Relaxed point defects in Zn2Sc2O5 (R3m)

Each is one defect in a periodic cell, named by the atoms that it adds and removes. Nearby atoms may have rearranged, and its site needn't be the most stable one. Unless it was free, the lattice is the bulk crystal's, which may come from another functional.

La in place of one Zn atom (LaO45Sc18Zn17, charge +1), loosely relaxed in r2SCAN:
81
Lattice="-10.0241 0 0 -5.012 8.6811 0 -1.6707 -0.9646 -11.3549" pbc="T T T"
Zn -6.693 1.932 -11.344
Zn -11.701 4.824 -11.338
O -8.371 0.956 -10.719
O -5.008 0.966 -10.727
O -13.365 3.858 -10.72
O -10.032 3.861 -10.717
O -6.682 3.872 -10.727
O -11.696 6.749 -10.719
O -11.697 1.215 -10.627
O -14.811 6.625 -10.624
O -8.568 6.635 -10.64
O -6.678 7.713 -8.792
Sc -8.351 0.968 -8.593
Sc -5.016 0.966 -8.597
O -6.683 1.93 -8.61
Sc -13.361 3.861 -8.61
Sc -10.025 3.864 -8.604
Sc -6.685 3.858 -8.599
O -11.693 4.823 -8.606
O -8.348 4.819 -8.558
Sc -11.69 6.751 -8.605
O -10.027 7.725 -8.553
Sc -11.696 0.987 -8.494
O -10.016 1.931 -8.519
O -3.348 1.93 -8.533
O -5.013 4.814 -8.532
Sc -15.012 6.738 -8.487
Sc -8.377 6.742 -8.494
O -13.357 7.723 -8.513
O -8.341 0.978 -6.453
O -5.017 0.961 -6.466
O -13.343 3.874 -6.472
O -10.024 3.893 -6.47
O -6.693 3.863 -6.467
O -11.668 6.739 -6.471
O -11.7 0.95 -6.423
O -15.056 6.76 -6.419
O -8.355 6.755 -6.436
Zn -6.668 1.944 -5.892
Zn -10.002 1.972 -5.91
Zn -3.375 1.959 -5.894
Zn -5.007 4.784 -5.895
Zn -13.321 7.724 -5.912
Zn -6.704 7.712 -5.86
Zn -11.686 4.833 -5.846
Zn -8.353 4.808 -5.835
Zn -10.044 7.733 -5.835
O -10.025 1.993 -3.972
O -13.311 7.685 -3.974
O -6.647 1.951 -3.941
O -3.375 1.952 -3.944
O -11.699 4.821 -3.89
O -8.349 4.823 -3.887
O -5.01 4.783 -3.946
O -10.022 7.721 -3.888
O -6.737 7.686 -3.945
Sc -8.32 0.985 -3.107
Sc -1.703 0.989 -3.096
Sc -5.007 6.713 -3.102
Sc -5.013 0.967 -2.937
Sc -10.023 3.86 -2.935
Sc -6.68 3.858 -2.935
Sc -3.342 3.861 -2.939
Sc -11.695 6.752 -2.935
Sc -8.355 6.751 -2.922
O -10.018 0.002 -2.231
O -6.722 0.022 -1.95
O -3.306 0.026 -1.947
O -11.692 2.849 -1.949
O -8.353 2.848 -1.948
O -5.012 2.894 -1.935
O -13.403 5.814 -1.947
O -10.025 5.787 -1.927
O -6.642 5.806 -1.945
La -10.013 -0.002 -0.024
Zn -6.605 0.007 -0.006
Zn -3.419 0.012 -0.001
Zn -8.316 2.96 -0.004
Zn -1.718 2.955 -0.003
Zn -6.72 5.72 0
Zn -3.31 5.718 -0.002
